Relaxed crystal structures

Mg3FeSi2O8 (Pmc21), relaxed in r2SCAN+U:
{"group": "Pmc2_1", "cell": {"a": 6.029, "b": 4.757, "c": 10.269}, "sites": [["Mg", "2a", 0, 0.2418, 0], ["Mg", "4c", 0.2502, 0.2518, 0.2773], ["Fe", "2b", 0.5, 0.2691, 0.5557], ["Si", "2a", 0, 0.3212, 0.6846], ["Si", "2b", 0.5, 0.1717, 0.8714], ["O", "2a", 0, 0.018, 0.1858], ["O", "2a", 0, 0.4712, 0.8301], ["O", "2b", 0.5, 0.0195, 0.7263], ["O", "2b", 0.5, 0.4892, 0.3633], ["O", "4c", 0.2129, 0.4726, 0.6142], ["O", "4c", 0.2803, 0.0289, 0.9387]]}

Mg3FeGe2O8 (Pmc21), relaxed in r2SCAN+U:
{"group": "Pmc2_1", "cell": {"a": 6.078, "b": 4.918, "c": 10.375}, "sites": [["Mg", "2a", 0, 0.2445, 0], ["Mg", "4c", 0.2499, 0.2519, 0.276], ["Fe", "2b", 0.5, 0.2654, 0.5529], ["Ge", "2a", 0, 0.3111, 0.6828], ["Ge", "2b", 0.5, 0.1804, 0.8714], ["O", "2a", 0, 0.0409, 0.1841], ["O", "2a", 0, 0.4788, 0.8354], ["O", "2b", 0.5, 0.0129, 0.7186], ["O", "2b", 0.5, 0.4678, 0.3626], ["O", "4c", 0.224, 0.4828, 0.611], ["O", "4c", 0.2677, 0.018, 0.9388]]}

Sr3FeSi2O8 (Pmc21), relaxed in r2SCAN+U:
{"group": "Pmc2_1", "cell": {"a": 7.443, "b": 5.185, "c": 10.327}, "sites": [["Sr", "2a", 0, 0.2042, 0], ["Sr", "4c", 0.2615, 0.2434, 0.2857], ["Fe", "2b", 0.5, 0.2406, 0.5783], ["Si", "2a", 0, 0.3338, 0.6904], ["Si", "2b", 0.5, 0.2047, 0.9146], ["O", "2a", 0, -0.0263, 0.2261], ["O", "2a", 0, 0.4956, 0.8278], ["O", "2b", 0.5, 0.116, 0.7597], ["O", "2b", 0.5, 0.4795, 0.4208], ["O", "4c", 0.1802, 0.4308, 0.6144], ["O", "4c", 0.3267, 0.0627, 0.9813]]}

Ca3FeSi2O8 (Pmc21), relaxed in r2SCAN+U:
{"group": "Pmc2_1", "cell": {"a": 6.669, "b": 5.043, "c": 10.713}, "sites": [["Ca", "2a", 0, 0.2362, 0], ["Ca", "4c", 0.2553, 0.2529, 0.281], ["Fe", "2b", 0.5, 0.2539, 0.5672], ["Si", "2a", 0, 0.3166, 0.6818], ["Si", "2b", 0.5, 0.1838, 0.8875], ["O", "2a", 0, 0.0037, 0.1933], ["O", "2a", 0, 0.4587, 0.8204], ["O", "2b", 0.5, 0.076, 0.74], ["O", "2b", 0.5, 0.4933, 0.3922], ["O", "4c", 0.1998, 0.4411, 0.6133], ["O", "4c", 0.306, 0.0379, 0.9513]]}

Ca3FeGe2O8 (Pmc21), relaxed in r2SCAN+U:
{"group": "Pmc2_1", "cell": {"a": 6.687, "b": 5.203, "c": 10.907}, "sites": [["Ca", "2a", 0, 0.2392, 0], ["Ca", "4c", 0.2548, 0.2528, 0.2805], ["Fe", "2b", 0.5, 0.2538, 0.5649], ["Ge", "2a", 0, 0.3128, 0.6794], ["Ge", "2b", 0.5, 0.1864, 0.886], ["O", "2a", 0, 0.0204, 0.1913], ["O", "2a", 0, 0.4651, 0.8255], ["O", "2b", 0.5, 0.0636, 0.7314], ["O", "2b", 0.5, 0.4777, 0.3893], ["O", "4c", 0.2135, 0.455, 0.611], ["O", "4c", 0.2951, 0.0235, 0.9519]]}

Mg2SiO4 (Pnma), relaxed in r2SCAN+U:
{"group": "Pnma", "cell": {"a": 10.184, "b": 5.974, "c": 4.752}, "sites": [["Mg", "4a", 0, 0, 0], ["Mg", "4c", 0.2768, 0.25, 0.9913], ["Si", "4c", 0.0938, 0.25, 0.4259], ["O", "4c", 0.0915, 0.25, 0.7659], ["O", "4c", 0.4465, 0.25, 0.2221], ["O", "8d", 0.163, 0.0326, 0.2765]]}

Ca2SiO4 (Pnma), relaxed in r2SCAN+U:
{"group": "Pnma", "cell": {"a": 11.207, "b": 6.748, "c": 5.075}, "sites": [["Ca", "4a", 0, 0, 0], ["Ca", "4c", 0.2806, 0.25, 0.9903], ["Si", "4c", 0.0964, 0.25, 0.4272], ["O", "4c", 0.0928, 0.25, 0.7475], ["O", "4c", 0.4609, 0.25, 0.2028], ["O", "8d", 0.1623, 0.0555, 0.297]]}

Ca3MgSi2O8 (Pmc21), relaxed in r2SCAN+U:
{"group": "Pmc2_1", "cell": {"a": 6.604, "b": 5.057, "c": 10.674}, "sites": [["Ca", "2a", 0, 0.2369, 0], ["Ca", "4c", 0.2551, 0.2528, 0.2816], ["Mg", "2b", 0.5, 0.2468, 0.5619], ["Si", "2a", 0, 0.3166, 0.6805], ["Si", "2b", 0.5, 0.1824, 0.886], ["O", "2a", 0, 0.0031, 0.1929], ["O", "2a", 0, 0.4574, 0.8199], ["O", "2b", 0.5, 0.074, 0.739], ["O", "2b", 0.5, 0.496, 0.3934], ["O", "4c", 0.2032, 0.4393, 0.6125], ["O", "4c", 0.3076, 0.0345, 0.9536]]}
